Relaxed structures from a DFT study of an O vacancy near the interface of SiO2 on Si3N4

They can include metastable forms and reference structures, such as a clean host or a free molecule. Learned potentials proposed many of the starting structures, and made any amorphous part.

A periodic cell (H11N81O74Si97, charge -1, net moment 1 μB), relaxed in r2SCAN:
263
Lattice="11.3 0 0 0 11.3 0 0.0291 0.0511 25.4063" pbc="T T T"
O 6.301 10.108 0.119
Si 6.875 8.591 0.24
N 1.784 6.438 0.342
Si 3.216 9.68 0.297
O 10.52 10.561 0.321
O 8.984 5.899 0.365
N 10.712 7.837 0.428
Si 9.639 2.218 0.685
O 5.002 5.888 0.782
N 4.191 8.322 0.802
O 11.099 2.908 0.905
N 1.678 9.223 0.877
Si 1.17 1.981 1.049
Si 6.132 4.766 1.09
N 3.78 11.1 1.065
N 8.319 3.072 1.294
Si 3.481 3.812 1.342
Si 5.515 10.88 1.268
Si 10.007 6.59 1.418
N 6.279 1.009 1.595
O 2.565 2.513 1.668
N 5.094 3.481 1.718
N 9.27 0.832 1.817
N 6.637 7.924 1.814
Si 10.636 11.096 1.89
N 11.198 5.474 1.998
Si 1.522 6.101 1.97
Si 7.783 1.565 2.073
N 0.69 0.851 2.206
N 2.721 4.953 2.344
N 7.119 5.253 2.433
Si 5.038 8.369 2.364
Si 1.317 9.136 2.588
Si 5.522 2.118 2.717
Si 8.045 3.862 2.812
N 5.216 10.009 2.776
N 9.159 7.094 2.898
N 10.995 9.731 2.851
Si 3.764 10.965 2.87
Si 7.404 6.901 2.961
H 10.274 9.026 2.965
N 1.499 7.487 3.093
N 7.08 2.509 3.407
H 3.659 6.805 3.449
Si 10.991 4.59 3.468
N 2.394 10.137 3.508
N 4.327 1.189 3.598
N 0.895 3.405 3.738
N 9.497 3.824 3.749
N 4.41 7.441 3.67
Si 0.723 1.677 3.821
Si 2.415 4.228 3.868
H 9.751 1.893 4.111
N 10.472 1.26 4.426
Si 9.68 6.709 4.54
N 11.178 5.967 4.642
N 6.831 7.382 4.571
N 2.456 5.582 4.837
Si 1.396 6.843 4.761
N 1.972 1.111 4.875
N 3.538 3.462 4.856
Si 3.547 1.817 5.053
N 8.445 5.552 5.102
Si 1.899 10.69 5.095
H 7.449 2.413 5.226
Si 5.243 7.172 5.154
Si 9.029 4.017 5.472
N 0.328 10.408 5.668
Si 10.283 0.311 5.778
N 9.28 7.779 5.84
Si 7.793 6.846 5.915
N 8.103 2.678 5.97
N 4.912 5.646 5.993
Si 3.407 4.795 6.071
N 1.845 7.698 6.215
N 3.075 10.13 6.242
N 8.921 10.686 6.277
H 10.833 5.021 6.413
H 5.556 10.659 6.402
N 5.062 8.259 6.542
N 4.174 1.523 6.639
N 10.144 4.33 6.688
Si 3.354 8.504 6.795
Si 9.295 9.087 6.888
Si 4.293 11.134 6.957
N 10.744 0.861 7.307
N 2.225 5.173 7.413
Si 5.815 5.259 7.413
N 7.024 6.564 7.396
Si 0.37 10.65 7.373
Si 7.479 2.481 7.566
N 6.132 3.561 7.653
Si 1.813 6.786 7.746
N 7.702 9.165 7.749
Si 6.332 8.135 7.838
Si 7.989 10.9 7.763
N 6.815 0.867 7.901
Si 4.559 2.737 7.936
N 10.755 9.304 7.945
N 1.64 0.224 8.148
N 0.536 3.173 8.31
Si 10.22 3.812 8.278
N 3.162 7.679 8.328
Si 0.534 1.508 8.41
N 8.935 2.702 8.537
Si 1.903 4.085 8.669
N 4.231 10.865 8.686
N 4.931 5.54 8.847
N 3.171 3.066 8.915
N 0.562 6.969 8.957
Si 5.655 0.456 9.208
N 8.879 11.175 9.218
Si 0.227 8.622 9.291
Si 4.3 7.002 9.432
N 5.613 8.154 9.447
Si 2.619 10.965 9.421
Si 9.434 1.462 9.62
N 10.175 4.893 9.615
H 5.305 4.976 9.602
N 5.098 1.948 9.656
N 1.7 9.539 9.836
N 11.121 1.252 9.988
N 1.65 4.841 10.214
H 9.334 4.843 10.171
Si 0.208 5.77 10.223
N 6.44 10.709 10.295
Si 3.584 2.3 10.399
N 2.469 0.956 10.7
Si 8.031 11.214 10.694
Si 5.843 9.181 10.799
N 10.893 8.726 10.891
N 8.485 1.597 11.028
N 3.848 6.482 11.034
H 8.777 7.099 11.041
Si 0.708 0.834 11.373
Si 2.884 5.024 11.374
Si 1.186 9.204 11.435
N 3.62 3.472 11.733
Si 9.951 7.592 11.773
N 11.139 6.3 11.863
O 6.997 8.771 11.912
N 4.445 9.185 11.862
Si 3.762 7.651 12.289
N 1.058 10.65 12.263
N 8.645 10.766 12.266
N 2.044 8.032 12.404
Si 9.105 1.153 12.541
N 10.837 1.508 12.636
O 2.198 5.439 12.816
Si 1.131 6.659 12.948
O 5.53 4.757 12.973
Si 7.342 9.969 12.992
N 5.991 11.108 13.039
Si 4.453 3.542 13.274
N 9.58 8.205 13.33
Si 4.465 10.278 13.276
H 10.137 9.031 13.529
Si 2.114 10.739 13.607
O 8.036 1.646 13.712
O 5.372 2.281 13.657
N 4.641 7.103 13.757
Si 5.97 5.99 13.925
O 7.432 6.763 13.907
Si 6.479 1.172 13.966
O 1.74 0.926 14.128
Si 0.321 1.744 14.112
O 0.873 3.23 14.44
O 0.796 7.038 14.505
Si 8.37 7.984 14.512
O 3.467 3.7 14.61
N 7.484 9.457 14.636
O 1.603 9.641 14.71
N 4.765 9.62 14.909
Si 4.478 7.975 15.242
O 10.582 1.27 15.263
O 6.148 5.197 15.344
Si 1.523 8.186 15.42
O 6.367 0.561 15.487
Si 2.123 3.388 15.485
Si 6.229 10.224 15.622
O 3.007 7.69 15.827
O 9.069 7.849 15.969
O 5.588 7.447 16.339
O 2.224 2.005 16.4
O 1.597 4.571 16.507
Si 10.3 1.849 16.744
Si 6.305 6.024 16.719
O 10.528 3.431 16.813
O 0.78 8.405 16.833
O 10.52 5.931 16.863
O 8.778 1.554 17.139
Si 9.273 6.874 17.236
O 6.137 9.976 17.24
Si 0.142 4.675 17.265
O 7.808 6.155 17.326
Si 1.657 1.022 17.592
O 1.929 10.7 17.562
O 0.059 1.162 17.744
O 5.483 5.172 17.781
Si 1.199 9.336 18.099
O 4.75 2.803 18.382
Si 8.005 1.801 18.529
O 7.324 3.277 18.577
Si 5.863 10.776 18.624
O 6.87 0.709 18.696
Si 5.848 3.941 18.744
O 9.632 7.563 18.672
O 4.419 0.181 18.808
O 11.083 9.751 18.771
O 2.352 1.633 18.907
O 0.325 4.7 18.861
O 2.097 8.432 19.137
Si 3.931 1.675 19.206
Si 9.977 8.877 19.567
O 9.061 1.518 19.713
O 8.573 9.628 19.798
O 6.053 9.837 19.94
O 5.764 4.633 20.198
O 3.817 6.546 20.158
Si 0.686 4.859 20.423
Si 2.463 7.435 20.389
O 4.071 2.177 20.733
O 1.879 3.802 20.703
O 1.238 6.382 20.661
Si 7.378 9.854 20.881
Si 4.833 5.637 21.065
O 10.609 8.732 21.064
Si 8.971 0.99 21.244
O 10.658 4.502 21.322
O 7.656 0.044 21.509
Si 3.169 3.267 21.523
O 10.24 0.053 21.603
O 2.792 8.361 21.689
O 5.776 6.591 21.938
O 3.988 4.591 21.979
O 7.299 8.714 22.029
O 8.955 2.391 22.056
Si 10.839 9.951 22.146
O 1.121 10.241 22.372
Si 10.049 3.516 22.493
O 2.673 2.451 22.799
Si 6.817 7.392 22.872
O 11.292 2.631 23.005
Si 2.163 9.142 22.952
O 8.078 6.436 23.253
O 10.123 9.454 23.497
Si 1.417 2.904 23.682
O 9.348 4.304 23.723
O 1.45 4.587 23.736
O 1.237 8.099 23.783
O 3.669 6.515 24
O 3.215 9.747 24.04
Si 8.325 5.337 24.442
N 6.116 7.751 24.386
Si 2.533 5.473 24.584
H 9.524 1.786 24.721
O 1.532 1.835 24.894
O 6.918 4.728 25.015
Si 4.706 7.129 25.127
Si 9.964 9.246 25.092
O 3.345 4.209 25.192
O 8.442 8.863 25.333
Si 1.065 7.954 25.384

A periodic cell (H11N81O74Si97), relaxed in r2SCAN:
263
Lattice="11.3 0 0 0 11.3 0 0.0291 0.0511 25.4063" pbc="T T T"
O 6.291 10.144 0.13
Si 6.861 8.625 0.243
N 1.781 6.466 0.34
Si 3.201 9.719 0.29
O 10.498 10.592 0.323
O 8.973 5.913 0.367
N 10.703 7.865 0.431
Si 9.62 2.25 0.684
O 4.981 5.926 0.795
N 4.176 8.363 0.812
O 11.078 2.938 0.924
N 1.661 9.263 0.863
Si 1.149 2.009 1.054
Si 6.112 4.802 1.086
N 3.762 11.142 1.068
N 8.296 3.099 1.291
Si 3.468 3.828 1.324
Si 5.497 10.917 1.27
Si 9.995 6.615 1.408
N 6.256 1.044 1.61
O 2.549 2.536 1.674
N 5.077 3.515 1.727
N 9.252 0.866 1.828
N 6.619 7.967 1.829
Si 10.611 11.126 1.886
N 11.191 5.502 1.995
Si 1.514 6.128 1.961
Si 7.765 1.596 2.074
N 0.669 0.879 2.217
N 2.705 4.961 2.336
N 7.1 5.283 2.433
Si 5.02 8.418 2.371
Si 1.294 9.187 2.565
Si 5.509 2.158 2.723
Si 8.028 3.893 2.804
N 5.194 10.06 2.79
N 9.142 7.108 2.898
H 10.259 9.049 2.944
N 10.973 9.766 2.852
Si 3.743 11.019 2.87
Si 7.386 6.926 2.951
N 1.467 7.538 3.071
N 7.066 2.546 3.414
Si 10.973 4.609 3.45
H 3.614 6.89 3.468
N 2.374 10.178 3.5
N 4.295 1.263 3.625
N 0.873 3.421 3.742
N 9.486 3.837 3.736
N 4.396 7.486 3.687
Si 0.703 1.69 3.83
Si 2.377 4.239 3.851
H 9.717 1.854 4.092
N 10.459 1.273 4.448
Si 9.653 6.713 4.533
N 11.157 5.988 4.638
N 6.821 7.374 4.581
N 2.413 5.665 4.736
Si 1.337 6.914 4.723
N 1.953 1.133 4.904
N 3.43 3.517 4.991
Si 3.519 1.854 5.103
N 8.436 5.543 5.114
Si 1.891 10.705 5.091
H 7.419 2.442 5.215
Si 5.237 7.201 5.156
Si 9.03 4.009 5.459
N 0.325 10.396 5.666
Si 10.28 0.299 5.78
N 9.262 7.77 5.845
Si 7.783 6.834 5.921
N 8.075 2.691 5.967
Si 3.306 4.979 5.962
N 4.867 5.655 6.021
N 1.845 7.693 6.214
N 3.076 10.13 6.227
N 8.916 10.675 6.278
H 10.848 4.993 6.381
H 5.565 10.672 6.379
N 5.064 8.267 6.554
N 4.179 1.523 6.678
N 10.17 4.294 6.662
Si 3.352 8.51 6.797
Si 9.289 9.074 6.891
Si 4.297 11.116 6.948
N 10.742 0.841 7.313
N 2.276 5.155 7.374
Si 5.797 5.256 7.431
N 7.006 6.542 7.398
Si 0.364 10.628 7.373
Si 7.478 2.472 7.558
N 6.07 3.528 7.646
Si 1.821 6.779 7.741
N 7.698 9.151 7.753
Si 7.991 10.886 7.763
N 6.805 0.855 7.918
Si 6.33 8.123 7.852
N 10.753 9.279 7.942
N 1.644 0.197 8.139
Si 4.676 2.54 8.082
N 0.585 3.147 8.277
Si 10.251 3.784 8.254
N 3.168 7.664 8.322
Si 0.542 1.482 8.408
N 8.935 2.694 8.523
Si 1.955 4.054 8.638
N 4.236 10.822 8.677
N 4.907 5.521 8.85
N 3.267 3.077 8.884
N 0.569 6.935 8.937
Si 5.671 0.36 9.232
N 8.884 11.162 9.21
Si 0.228 8.592 9.286
Si 4.298 6.993 9.442
Si 2.614 10.935 9.416
N 5.619 8.127 9.458
Si 9.431 1.452 9.616
N 10.21 4.846 9.602
H 5.273 4.957 9.609
N 5.107 1.851 9.705
N 1.701 9.511 9.828
N 11.12 1.25 9.98
N 1.695 4.822 10.172
H 9.369 4.793 10.159
Si 0.233 5.734 10.212
N 6.475 10.642 10.299
Si 3.578 2.283 10.415
N 2.459 0.956 10.671
Si 8.056 11.181 10.7
Si 5.861 9.129 10.828
N 10.897 8.691 10.884
N 8.486 1.571 11.024
N 3.858 6.468 11.038
H 8.787 7.058 11.034
Si 0.695 0.823 11.376
Si 2.903 5.01 11.367
Si 1.188 9.18 11.432
N 3.635 3.455 11.723
N 11.157 6.266 11.845
Si 9.957 7.553 11.771
O 7.014 8.733 11.934
N 4.454 9.162 11.865
N 1.071 10.636 12.244
Si 3.767 7.633 12.302
N 8.661 10.742 12.27
N 2.046 8.008 12.393
Si 9.108 1.137 12.544
N 10.84 1.495 12.631
O 2.202 5.41 12.8
Si 1.139 6.634 12.945
O 5.528 4.741 12.976
Si 7.356 9.946 13.005
N 6.004 11.087 13.027
Si 4.459 3.525 13.285
N 9.585 8.165 13.326
Si 4.476 10.262 13.281
H 10.163 8.973 13.541
O 5.372 2.256 13.644
Si 2.118 10.724 13.603
O 8.038 1.632 13.705
N 4.638 7.084 13.762
Si 5.968 5.971 13.938
O 7.43 6.741 13.915
Si 6.484 1.151 13.964
O 1.739 0.911 14.114
Si 0.323 1.735 14.113
O 0.88 3.221 14.427
O 0.806 7.017 14.498
Si 8.375 7.958 14.519
O 3.467 3.683 14.605
N 7.493 9.438 14.642
O 1.603 9.618 14.692
N 4.773 9.605 14.905
Si 4.48 7.962 15.248
O 10.577 1.267 15.257
O 6.137 5.178 15.354
Si 1.523 8.17 15.421
O 6.372 0.542 15.48
Si 2.12 3.377 15.488
Si 6.235 10.206 15.631
O 3.008 7.68 15.829
O 9.079 7.835 15.97
O 5.598 7.438 16.334
O 2.215 1.991 16.391
O 1.602 4.565 16.503
Si 10.295 1.848 16.741
Si 6.307 6.013 16.727
O 10.537 3.427 16.802
O 0.775 8.401 16.826
O 10.529 5.928 16.868
O 8.77 1.567 17.131
Si 9.278 6.864 17.243
O 6.127 9.968 17.245
Si 0.147 4.669 17.267
O 7.813 6.142 17.321
Si 1.648 1.015 17.593
O 1.923 10.695 17.556
O 0.05 1.154 17.738
O 5.478 5.181 17.795
Si 1.191 9.332 18.096
O 4.738 2.812 18.394
Si 7.997 1.807 18.523
O 7.313 3.281 18.58
Si 5.854 10.781 18.626
O 6.865 0.709 18.682
O 9.626 7.558 18.678
O 4.411 0.189 18.807
Si 5.839 3.946 18.758
O 11.074 9.745 18.765
O 2.341 1.636 18.904
O 0.328 4.691 18.862
O 2.092 8.43 19.131
Si 3.919 1.68 19.211
Si 9.969 8.877 19.568
O 9.055 1.526 19.706
O 8.564 9.627 19.8
O 6.043 9.845 19.943
O 5.759 4.638 20.212
O 3.812 6.552 20.166
Si 0.679 4.865 20.425
Si 2.456 7.441 20.388
O 4.053 2.177 20.741
O 1.867 3.807 20.717
O 1.23 6.389 20.66
Si 7.368 9.866 20.879
Si 4.826 5.644 21.075
O 10.603 8.745 21.068
Si 8.961 1.004 21.237
O 10.645 4.518 21.322
O 7.648 0.056 21.503
Si 3.16 3.273 21.531
O 10.23 0.07 21.602
O 2.781 8.375 21.685
O 3.978 4.598 21.99
O 5.762 6.6 21.955
O 7.284 8.734 22.037
O 8.941 2.405 22.051
Si 10.829 9.969 22.142
O 1.111 10.262 22.373
Si 10.03 3.533 22.487
O 2.661 2.467 22.814
Si 6.802 7.415 22.876
Si 2.155 9.163 22.943
O 11.271 2.652 23.014
O 8.067 6.467 23.264
O 10.112 9.475 23.499
Si 1.399 2.925 23.68
O 9.324 4.317 23.722
O 1.434 4.61 23.744
O 1.231 8.119 23.779
O 3.66 6.547 24.003
O 3.207 9.771 24.037
Si 8.31 5.358 24.439
N 6.103 7.782 24.396
Si 2.525 5.499 24.574
H 9.515 1.807 24.723
O 1.508 1.862 24.903
O 6.898 4.76 25.019
Si 4.69 7.165 25.132
Si 9.95 9.273 25.089
O 3.344 4.234 25.181
Si 1.055 7.981 25.376
O 8.432 8.888 25.355

A periodic cell (H11N81O74Si97, charge +1, net moment 1 μB), relaxed in r2SCAN:
263
Lattice="11.3 0 0 0 11.3 0 0.0291 0.0511 25.4063" pbc="T T T"
O 6.304 10.131 0.133
Si 6.875 8.614 0.243
N 1.798 6.464 0.335
Si 3.208 9.711 0.287
O 10.511 10.582 0.315
O 8.976 5.902 0.382
N 10.714 7.859 0.436
Si 9.641 2.232 0.663
O 4.987 5.928 0.806
N 4.189 8.357 0.817
O 11.083 2.938 0.933
N 1.67 9.257 0.864
Si 1.156 2.007 1.053
Si 6.108 4.795 1.076
N 3.768 11.131 1.073
N 8.301 3.07 1.25
Si 3.475 3.82 1.319
Si 5.498 10.9 1.265
Si 10.014 6.604 1.401
N 6.253 1.031 1.596
O 2.552 2.534 1.683
N 5.084 3.507 1.727
N 9.268 0.855 1.84
N 6.638 7.961 1.843
Si 10.629 11.109 1.871
Si 7.766 1.572 2.041
N 11.214 5.506 1.993
Si 1.54 6.13 1.953
N 0.667 0.882 2.223
N 2.724 4.959 2.335
N 7.112 5.26 2.427
Si 5.032 8.408 2.372
Si 1.309 9.183 2.563
Si 5.516 2.146 2.715
Si 8.037 3.862 2.749
N 5.204 10.049 2.795
Si 7.406 6.899 2.932
N 9.156 7.067 2.927
H 10.272 9.042 2.925
N 10.984 9.761 2.855
Si 3.754 11.011 2.872
N 1.491 7.536 3.069
N 7.087 2.527 3.39
Si 10.989 4.62 3.437
H 3.687 6.83 3.465
N 2.382 10.177 3.503
N 4.305 1.256 3.627
N 0.879 3.432 3.75
N 9.479 3.872 3.703
N 4.44 7.463 3.697
Si 0.706 1.698 3.83
Si 2.393 4.24 3.847
H 9.688 1.537 3.867
N 10.46 1.317 4.475
N 11.19 5.989 4.649
Si 9.702 6.735 4.556
N 6.875 7.232 4.606
N 2.445 5.666 4.732
Si 1.376 6.92 4.716
N 1.952 1.137 4.907
N 3.437 3.512 4.992
Si 3.525 1.849 5.101
Si 1.898 10.705 5.09
H 7.405 2.381 5.204
Si 5.26 7.152 5.172
N 8.554 5.512 5.286
Si 9.054 3.887 5.401
N 0.336 10.39 5.672
Si 10.291 0.296 5.778
N 9.28 7.783 5.863
N 8.056 2.645 5.956
Si 3.315 4.968 5.967
N 4.879 5.636 6.044
Si 7.825 6.833 5.994
N 1.866 7.701 6.203
N 3.092 10.135 6.224
H 10.926 4.889 6.286
N 8.922 10.681 6.279
H 5.573 10.666 6.399
N 5.095 8.255 6.538
N 10.214 4.232 6.605
N 4.186 1.524 6.678
Si 3.375 8.515 6.782
Si 9.309 9.095 6.911
Si 4.303 11.121 6.957
N 10.755 0.855 7.298
N 2.274 5.164 7.367
N 7.015 6.54 7.441
Si 0.381 10.638 7.374
Si 5.801 5.25 7.462
Si 7.464 2.464 7.56
N 6.071 3.526 7.651
Si 1.834 6.796 7.734
N 7.712 9.154 7.76
Si 7.994 10.895 7.771
N 6.803 0.857 7.924
Si 6.34 8.132 7.873
N 10.763 9.296 7.948
N 1.651 0.216 8.142
Si 4.666 2.54 8.085
N 0.56 3.178 8.247
Si 10.23 3.803 8.263
N 3.191 7.671 8.307
Si 0.541 1.494 8.4
N 8.928 2.712 8.511
Si 1.954 4.074 8.637
N 4.236 10.829 8.684
N 3.246 3.074 8.875
N 4.904 5.52 8.871
N 0.585 6.954 8.928
Si 5.668 0.367 9.244
N 8.894 11.183 9.209
Si 0.239 8.609 9.292
Si 2.616 10.948 9.426
Si 4.3 7.001 9.453
N 5.622 8.135 9.466
Si 9.431 1.474 9.622
N 10.191 4.899 9.564
H 5.263 4.96 9.637
N 5.098 1.861 9.704
N 1.707 9.521 9.827
N 11.128 1.294 9.974
H 9.335 4.893 10.101
N 1.679 4.823 10.168
Si 0.232 5.761 10.205
N 6.483 10.648 10.294
Si 3.571 2.295 10.422
N 2.455 0.969 10.673
Si 8.061 11.194 10.706
Si 5.862 9.141 10.841
N 10.898 8.705 10.88
N 8.486 1.588 11.023
N 3.841 6.481 11.037
H 8.785 7.078 11.018
Si 0.694 0.842 11.385
Si 2.892 5.019 11.372
Si 1.188 9.193 11.437
N 3.628 3.469 11.719
N 11.15 6.28 11.832
Si 9.95 7.571 11.767
O 7.021 8.747 11.936
N 4.451 9.173 11.865
N 1.069 10.651 12.24
Si 3.762 7.645 12.309
N 8.662 10.76 12.271
N 2.041 8.018 12.391
Si 9.106 1.156 12.55
N 10.839 1.516 12.627
O 2.185 5.418 12.796
Si 1.129 6.646 12.947
O 5.519 4.754 12.97
Si 7.358 9.959 13.012
N 6.004 11.098 13.023
Si 4.455 3.537 13.291
N 9.578 8.179 13.32
Si 4.476 10.273 13.288
H 10.159 8.983 13.54
O 5.366 2.263 13.634
Si 2.114 10.737 13.607
O 8.032 1.649 13.703
N 4.633 7.094 13.759
Si 5.965 5.98 13.937
O 7.425 6.752 13.907
Si 6.479 1.162 13.965
O 1.735 0.928 14.103
Si 0.32 1.754 14.117
O 0.878 3.237 14.427
O 0.794 7.03 14.495
Si 8.371 7.964 14.52
O 3.461 3.695 14.603
N 7.494 9.448 14.645
O 1.594 9.629 14.687
N 4.775 9.613 14.905
O 10.568 1.279 15.249
Si 4.476 7.97 15.249
O 6.133 5.185 15.35
Si 1.515 8.181 15.422
O 6.368 0.551 15.478
Si 2.117 3.386 15.494
Si 6.235 10.214 15.638
O 3.001 7.69 15.82
O 9.082 7.835 15.963
O 5.594 7.443 16.33
O 2.211 1.994 16.385
O 1.601 4.572 16.51
Si 10.291 1.85 16.741
Si 6.303 6.017 16.727
O 10.539 3.428 16.804
O 0.77 8.408 16.827
O 10.528 5.93 16.869
O 8.768 1.566 17.132
Si 9.277 6.867 17.242
O 6.127 9.972 17.248
Si 0.144 4.672 17.272
O 7.81 6.149 17.316
Si 1.648 1.017 17.591
O 1.927 10.697 17.554
O 0.049 1.149 17.729
O 5.476 5.182 17.793
Si 1.193 9.338 18.098
O 4.737 2.812 18.389
Si 7.995 1.809 18.525
O 7.312 3.283 18.578
Si 5.852 10.783 18.631
O 6.865 0.71 18.688
O 9.623 7.564 18.674
O 4.409 0.188 18.809
Si 5.838 3.946 18.755
O 11.077 9.751 18.768
O 2.34 1.641 18.9
O 0.323 4.694 18.869
O 2.093 8.431 19.131
Si 3.918 1.681 19.207
Si 9.97 8.88 19.566
O 9.053 1.53 19.71
O 8.567 9.63 19.806
O 6.043 9.844 19.946
O 5.757 4.635 20.211
O 3.819 6.557 20.169
Si 0.679 4.867 20.428
Si 2.459 7.441 20.384
O 4.053 2.178 20.738
O 1.861 3.803 20.726
O 1.236 6.389 20.666
Si 7.368 9.867 20.881
Si 4.828 5.641 21.074
O 10.608 8.745 21.066
Si 8.957 1.004 21.238
O 10.647 4.521 21.333
O 7.647 0.055 21.51
Si 3.162 3.272 21.528
O 10.228 0.072 21.61
O 2.784 8.377 21.684
O 3.975 4.6 21.991
O 5.77 6.588 21.964
O 7.286 8.733 22.042
O 8.94 2.404 22.058
Si 10.83 9.969 22.136
O 1.109 10.265 22.385
Si 10.032 3.529 22.487
O 2.669 2.464 22.816
Si 6.812 7.409 22.871
Si 2.158 9.164 22.937
O 11.271 2.646 23.02
O 8.081 6.467 23.272
O 10.11 9.463 23.494
Si 1.403 2.918 23.674
O 9.333 4.305 23.738
O 1.437 4.602 23.753
O 1.235 8.117 23.778
O 3.674 6.542 24.002
O 3.213 9.761 24.04
Si 8.319 5.353 24.438
N 6.119 7.769 24.403
Si 2.538 5.491 24.564
H 9.556 1.756 24.715
O 1.513 1.859 24.906
O 6.903 4.76 25.021
Si 4.7 7.16 25.129
Si 9.959 9.262 25.079
O 3.36 4.231 25.179
Si 1.066 7.975 25.371
O 8.448 8.88 25.38
